Relaxed surfaces of Ir2OsZnGe2Ga2 (P-4n2)

Miller indices refer to the conventional cell with roughly a = 5.8 Å, c = 14.2 Å. A slab's termination, or an adsorbate's site, needn't be the most stable one. Unless it was free, the lattice is the bulk crystal's, which may come from another functional.

A (103) slab (24 Ga, 24 Ge, 24 Ir, 12 Os and 12 Zn atoms), relaxed in r2SCAN with the first 40 atoms held:
96
Lattice="5.8202 0 0 0 22.4862 0 0 0 25.1664" pbc="T T F"
Ga 1.043 11.093 10.543
Ga 1.867 22.336 10.543
Ga 4.867 3.793 10.642
Ga 3.863 15.037 10.642
Zn 3.832 1.461 10.885
Ge 2.023 8.444 10.857
Zn 4.899 12.704 10.885
Ge 0.887 19.687 10.857
Ge 1.302 5.452 11.13
Ge 1.608 16.695 11.13
Ga 4.777 9.613 11.744
Ga 3.953 20.856 11.744
Ga 0.953 2.174 11.956
Os 0 7.34 12.049
Ga 1.957 13.417 11.956
Os 2.91 18.583 12.049
Ir 2.91 11.16 12.138
Ir 0 22.403 12.138
Os 2.91 3.737 12.227
Os 0 14.98 12.227
Ge 3.797 5.947 12.884
Ge 4.933 17.19 12.884
Ir 2.91 0.629 13.016
Ir 0 11.872 13.016
Ir 0 4.409 13.055
Ir 2.91 8.188 13.094
Ir 2.91 15.652 13.055
Ir 0 19.431 13.094
Zn 0.921 9.616 13.391
Zn 1.989 20.859 13.391
Ge 4.518 2.31 13.68
Ge 4.212 13.553 13.68
Ga 1.043 6.574 14.21
Ga 1.867 17.817 14.21
Ga 3.863 10.517 14.309
Ga 4.867 21.76 14.309
Ge 2.023 3.925 14.525
Ge 0.887 15.168 14.525
Zn 4.899 8.185 14.552
Zn 3.832 19.428 14.552
Ge 1.206 2.372 7.424
Ge 1.704 13.615 7.424
Zn 4.463 6.34 7.619
Ge 1.393 9.982 7.647
Zn 4.268 17.583 7.619
Ge 1.517 21.225 7.647
Ga 4 2.893 8.105
Ga 1.228 6.524 8.121
Ga 4.731 14.136 8.105
Ga 1.682 17.767 8.121
Os 2.821 0.673 8.428
Os 0.089 11.916 8.428
Ir 0.123 4.341 8.473
Ir 2.787 15.584 8.473
Os 2.911 8.234 8.596
Os 5.819 19.477 8.596
Ge 3.897 10.479 8.86
Ge 4.834 21.722 8.86
Ir 5.8 1.416 9.412
Ir 3.003 5.166 9.369
Ir 2.931 12.659 9.412
Ir 5.727 16.409 9.369
Ir 5.805 8.964 9.463
Ir 2.925 20.207 9.463
Zn 1.996 2.926 9.809
Zn 0.914 14.169 9.809
Ge 4.435 6.959 10.131
Ge 4.296 18.202 10.131
Ge 1.29 0.896 14.707
Ge 1.62 12.139 14.707
Ga 4.807 5.092 15.382
Ga 3.923 16.335 15.382
Os 0.044 2.803 15.66
Os 2.866 14.046 15.66
Ir 2.882 6.673 15.849
Ir 0.028 17.916 15.849
Os 5.716 10.54 15.975
Os 3.014 21.783 15.975
Ga 1.733 8.859 16.098
Ga 1.177 20.102 16.098
Ge 4.014 1.464 16.575
Ir 5.75 7.183 16.646
Ir 2.865 11.105 16.58
Ge 4.717 12.707 16.575
Ir 2.98 18.427 16.646
Ir 0.045 22.348 16.58
Ir 3.034 3.677 16.706
Ir 5.696 14.92 16.706
Ge 4.117 8.941 17.039
Ge 4.614 20.185 17.039
Zn 1.113 5.097 17.191
Zn 1.797 16.34 17.191
Ga 1.567 1.693 17.375
Ga 1.343 12.936 17.375
Ga 4.178 5.546 17.895
Ga 4.553 16.789 17.895

A (001) slab (16 Ga, 16 Ge, 16 Ir, 8 Os and 8 Zn atoms), relaxed in r2SCAN with the first 30 atoms held:
64
Lattice="8.231 0 0 0 8.231 0 0 0 28.5489" pbc="T T F"
Ge 7.721 1.764 11.569
Ge 4.626 2.351 11.569
Ge 3.606 5.88 11.569
Ge 0.51 6.467 11.569
Os 2.058 2.058 11.799
Os 6.173 6.173 11.799
Ga 5.527 0.064 12.994
Ga 6.82 4.052 12.994
Ga 1.411 4.179 12.994
Ga 2.704 8.167 12.994
Ir 0 0 13.144
Ir 4.116 4.116 13.144
Zn 0.755 2.058 14.274
Zn 3.361 2.058 14.274
Ir 6.173 2.058 14.274
Ir 2.058 6.173 14.274
Zn 4.87 6.173 14.274
Zn 7.476 6.173 14.274
Ir 4.116 0 15.405
Ir 0 4.116 15.405
Ga 6.82 0.064 15.555
Ga 5.527 4.052 15.555
Ga 2.704 4.179 15.555
Ga 1.411 8.167 15.555
Os 2.058 2.058 16.75
Os 6.173 6.173 16.75
Ge 4.626 1.764 16.98
Ge 7.721 2.351 16.98
Ge 0.51 5.88 16.98
Ge 3.606 6.467 16.98
Zn 5.937 0.457 7.434
Zn 6.41 3.658 7.434
Ir 6.173 6.173 7.788
Ga 0.263 5.522 8.138
Ga 3.853 6.824 8.138
Ga 3.948 1.691 8.509
Ga 0.168 2.425 8.509
Ir 4.12 4.208 8.467
Ir 8.227 8.138 8.467
Os 6.173 2.058 9.623
Os 2.058 6.173 9.654
Ge 5.992 4.712 9.854
Ge 6.355 7.634 9.854
Ge 1.784 0.426 9.957
Ge 2.332 3.69 9.957
Ir 4.114 0.04 10.769
Ir 0.002 4.075 10.769
Ir 4.117 4.156 17.78
Ir 8.229 8.191 17.78
Ge 6.447 4.541 18.592
Ge 5.899 7.805 18.592
Ge 2.239 0.597 18.695
Ge 1.876 3.519 18.695
Os 6.173 2.058 18.895
Os 2.058 6.173 18.926
Ga 4.283 5.806 20.04
Ga 8.063 6.54 20.04
Ir 4.111 0.093 20.082
Ir 0.004 4.023 20.082
Ga 7.968 1.407 20.411
Ga 4.378 2.709 20.411
Ir 2.058 2.058 20.761
Zn 2.294 4.573 21.115
Zn 1.821 7.774 21.115

A (103) slab (24 Ga, 24 Ge, 24 Ir, 12 Os and 12 Zn atoms), relaxed in r2SCAN with the first 40 atoms held:
96
Lattice="5.8202 0 0 0 22.4862 0 0 0 25.3822" pbc="T T F"
Ga 1.867 4.369 10.759
Ga 1.043 15.612 10.759
Ga 4.867 8.313 10.857
Ga 3.863 19.556 10.857
Ge 0.887 1.721 11.073
Zn 3.832 5.981 11.101
Ge 2.023 12.964 11.073
Zn 4.899 17.224 11.101
Ge 1.302 9.972 11.346
Ge 1.608 21.215 11.346
Ga 3.953 2.889 11.96
Ga 4.777 14.132 11.96
Ga 0.953 6.693 12.172
Ga 1.957 17.936 12.172
Os 2.91 0.617 12.265
Os 0 11.86 12.265
Ir 0 4.436 12.354
Os 2.91 8.256 12.442
Ir 2.91 15.679 12.354
Os 0 19.499 12.442
Ge 3.797 10.466 13.1
Ge 4.933 21.709 13.1
Ir 2.91 5.149 13.231
Ir 0 16.392 13.231
Ir 0 1.464 13.31
Ir 0 8.928 13.27
Ir 2.91 12.707 13.31
Ir 2.91 20.171 13.27
Zn 1.989 2.892 13.607
Zn 0.921 14.135 13.607
Ge 4.518 6.83 13.896
Ge 4.212 18.073 13.896
Ga 1.043 11.093 14.426
Ga 1.867 22.336 14.426
Ga 4.867 3.793 14.525
Ga 3.863 15.037 14.525
Ge 2.023 8.444 14.741
Ge 0.887 19.687 14.741
Zn 3.832 1.461 14.768
Zn 4.899 12.704 14.768
Ga 3.845 1.904 7.178
Ge 1.221 6.857 7.642
Ge 1.709 18.133 7.646
Ge 1.696 3.126 7.722
Zn 4.397 21.894 7.669
Zn 4.484 10.855 7.844
Ge 1.395 14.494 7.864
Ga 1.684 22.256 8.247
Ga 4.013 7.395 8.324
Ga 1.242 11.03 8.331
Ga 4.755 18.657 8.318
Os 0.097 16.433 8.636
Os 5.806 1.485 8.721
Os 2.846 5.166 8.654
Ir 0.136 8.84 8.679
Ir 2.812 20.108 8.668
Os 2.916 12.756 8.811
Ge 3.902 15.003 9.067
Ge 4.918 3.748 9.233
Ir 0.001 5.945 9.641
Ir 3.012 9.688 9.577
Ir 2.942 17.188 9.62
Ir 5.744 20.932 9.585
Ir 2.928 2.229 9.737
Ir 5.801 13.482 9.672
Zn 2.01 7.455 10.029
Zn 0.925 18.691 10.028
Ge 4.227 0.169 10.287
Ge 4.434 11.479 10.353
Ge 1.289 5.418 14.93
Ge 1.615 16.663 14.931
Ga 3.905 20.85 15.599
Os 0.012 7.323 15.911
Os 2.865 18.569 15.876
Ir 0.018 22.396 16.036
Ga 4.839 9.632 16.138
Ir 2.937 11.25 16.05
Ga 1.144 2.096 16.216
Os 3.009 3.737 16.174
Ga 1.785 13.441 16.219
Os 5.738 15.089 16.163
Ir 0.057 4.327 16.793
Ge 4.017 5.891 16.759
Ir 3.031 8.071 16.832
Ir 0.071 11.778 16.772
Ir 2.9 15.636 16.795
Ge 4.727 17.236 16.798
Ir 2.971 0.463 16.864
Ir 5.697 19.447 16.923
Ge 4.148 13.411 17.209
Ge 4.619 2.188 17.283
Zn 1.321 9.73 17.36
Zn 1.797 20.858 17.41
Ga 1.549 6.169 17.583
Ga 1.338 17.437 17.576
Ga 4.541 21.3 18.108

A (102) slab (24 Ga, 24 Ge, 24 Ir, 12 Os and 12 Zn atoms), relaxed in r2SCAN with the first 47 atoms held:
96
Lattice="5.8202 0 0 0 18.3373 0 0 0 29.2949" pbc="T T F"
Os 2.91 6.429 11.722
Ir 2.91 10.964 11.681
Zn 0.921 12.423 11.687
Ge 0.887 18.089 11.687
Ga 0.953 4.844 11.769
Ge 3.797 8.726 11.924
Ga 3.953 1.074 12.322
Ir 0 2.669 12.399
Ir 0 7.253 12.399
Ga 3.863 13.489 12.406
Ge 1.608 15.213 12.553
Ir 2.91 3.542 13.116
Ga 1.043 9.606 13.098
Zn 4.899 11.253 13.111
Os 2.91 17.246 13.076
Ge 4.518 5.323 13.431
Zn 1.989 1.407 13.935
Ge 2.023 7.073 13.936
Ir 0 18.286 13.93
Ga 1.957 12.165 14.017
Os 0 13.751 13.97
Ge 4.933 16.048 14.172
Ga 4.777 8.396 14.57
Ir 2.91 9.99 14.647
Ir 2.91 14.575 14.647
Ga 4.867 2.473 14.654
Ge 1.302 4.197 14.801
Os 0 6.23 15.324
Ga 1.867 16.927 15.346
Zn 3.832 0.237 15.359
Ir 0 10.864 15.365
Ge 4.212 12.644 15.679
Os 2.91 2.735 16.219
Ir 2.91 7.27 16.178
Zn 0.921 8.728 16.184
Ge 0.887 14.395 16.184
Ga 0.953 1.149 16.266
Ge 3.797 5.032 16.421
Ga 3.953 15.717 16.819
Ir 0 3.559 16.896
Ga 3.863 9.795 16.903
Ir 0 17.312 16.896
Ge 1.608 11.518 17.05
Ga 1.043 5.911 17.595
Zn 4.899 7.558 17.608
Os 2.91 13.551 17.573
Ir 2.91 18.185 17.613
Ge 1.41 4.354 7.276
Ga 4.176 4.857 7.817
Ir 0.33 6.469 8.241
Ge 1.493 0.681 8.371
Os 2.861 2.686 8.607
Ir 3.163 7.051 8.635
Ge 4.957 8.614 8.873
Ge 4.813 1.331 9.261
Ir 0.008 3.554 9.318
Ga 1.645 15.674 9.409
Ge 1.82 11.464 9.485
Zn 2.092 5.028 9.618
Os 5.793 17.455 9.576
Ge 1.455 7.964 10.141
Ga 4.721 12.174 10.114
Ir 2.971 18.333 10.223
Ga 4.911 6.059 10.257
Ir 2.751 13.693 10.285
Os 0.075 9.952 10.722
Ga 1.813 2.258 10.834
Zn 3.939 3.751 10.89
Ir 5.743 14.586 10.873
Ge 4 16.211 10.961
Ge 4.483 1.658 17.935
Zn 1.913 16.012 18.34
Ge 2.069 3.472 18.452
Os 5.814 10.051 18.482
Ir 5.722 14.535 18.501
Ge 4.857 12.302 18.64
Ga 1.904 8.448 18.846
Ir 2.92 10.84 19.034
Ge 1.148 0.387 19.098
Ga 4.917 4.727 19.059
Ir 2.917 6.167 19.07
Ga 4.76 16.905 19.146
Ga 1.573 12.925 19.703
Os 0.069 2.522 19.781
Ir 5.727 7.164 19.884
Zn 3.51 14.865 19.996
Ge 4.257 9.065 20.113
Os 2.811 17.458 20.583
Ir 3.027 3.541 20.683
Ga 0.954 15.692 20.723
Ge 4.018 1.22 20.852
Zn 1.256 5.298 20.858
Ir 0.015 17.98 21.101
Ga 4.053 5.874 21.328
Ga 1.647 1.469 21.553
Zn 5.263 3.737 21.884

A (110) slab (24 Ga, 24 Ge, 24 Ir, 12 Os and 12 Zn atoms), relaxed in r2SCAN with the first 32 atoms held:
96
Lattice="8.231 0 0 0 14.1689 0 0 0 26.0699" pbc="T T F"
Ga 0.064 9.346 11.306
Ga 4.052 11.907 11.306
Ge 7.721 0.837 11.659
Ge 4.626 6.248 11.659
Os 2.058 1.066 11.952
Zn 0.755 3.542 11.952
Zn 3.361 3.542 11.952
Ir 6.173 3.542 11.952
Os 2.058 6.018 11.952
Os 6.173 8.151 11.952
Ir 2.058 10.627 11.952
Os 6.173 13.103 11.952
Ge 4.626 0.837 12.245
Ge 7.721 6.248 12.245
Ga 4.052 9.346 12.599
Ga 0.064 11.907 12.599
Zn 6.173 10.627 13.255
Ge 1.764 7.921 13.5
Ge 2.351 13.332 13.5
Ga 6.82 2.261 13.946
Ga 5.527 4.823 13.946
Ir 0 0 14.01
Ir 4.116 2.412 14.01
Ir 0 4.673 14.01
Ir 4.116 7.084 14.01
Ir 0 9.496 14.01
Ir 4.116 11.757 14.01
Ga 1.411 2.261 14.073
Ga 2.704 4.823 14.073
Ge 6.467 7.921 14.52
Ge 5.88 13.332 14.52
Zn 2.058 10.627 14.764
Ga 4.169 9.29 7.314
Ga 8.177 11.964 7.314
Ge 3.958 0.446 7.38
Ge 0.158 6.639 7.38
Zn 4.827 3.482 7.565
Zn 7.519 3.603 7.565
Os 6.206 1.246 7.902
Ir 2.058 3.542 7.937
Os 6.141 5.838 7.902
Os 2.112 7.966 7.942
Os 2.003 13.287 7.942
Ge 0.482 1.045 7.958
Ge 3.634 6.039 7.958
Ir 6.173 10.627 8.083
Ga 8.215 9.304 8.342
Ga 4.131 11.949 8.342
Zn 2.058 10.627 8.815
Ge 5.938 8.018 9.224
Ge 6.408 13.236 9.224
Ga 2.666 2.164 9.785
Ga 1.45 4.921 9.785
Ir 4.138 0.008 9.946
Ga 5.489 2.311 9.938
Ir 8.189 2.471 9.879
Ir 4.157 4.614 9.879
Ga 6.857 4.773 9.938
Ir 8.208 7.076 9.946
Ir 4.067 9.514 9.973
Ir 0.049 11.739 9.973
Ge 2.339 7.891 10.377
Ge 1.776 13.363 10.377
Zn 6.173 10.627 10.699
Ga 4.188 9.331 15.363
Ga 8.159 11.923 15.363
Ge 3.506 0.924 15.78
Ge 0.61 6.161 15.78
Os 2.065 8.145 16.023
Ir 6.173 10.627 15.969
Os 2.051 13.109 16.023
Os 6.151 1.1 16.095
Ir 2.058 3.542 16.058
Zn 7.472 3.53 16.055
Zn 4.875 3.554 16.055
Os 6.195 5.985 16.095
Ge 0.357 0.672 16.542
Ge 3.759 6.412 16.542
Ga 8.178 9.38 16.843
Ga 4.169 11.873 16.843
Zn 2.058 10.627 17.463
Ge 6.071 7.859 17.781
Ge 6.275 13.394 17.781
Ir 4.161 9.285 17.905
Ir 8.185 11.969 17.905
Ir 4.002 0.146 18.006
Ir 0.113 6.939 18.006
Ir 0.075 2.571 18.107
Ir 4.041 4.513 18.107
Ga 2.678 2.319 18.257
Ga 5.537 2.308 18.289
Ga 1.438 4.765 18.257
Ga 6.81 4.777 18.289
Ge 2.162 8.128 18.647
Zn 6.173 10.627 18.622
Ge 1.954 13.125 18.647
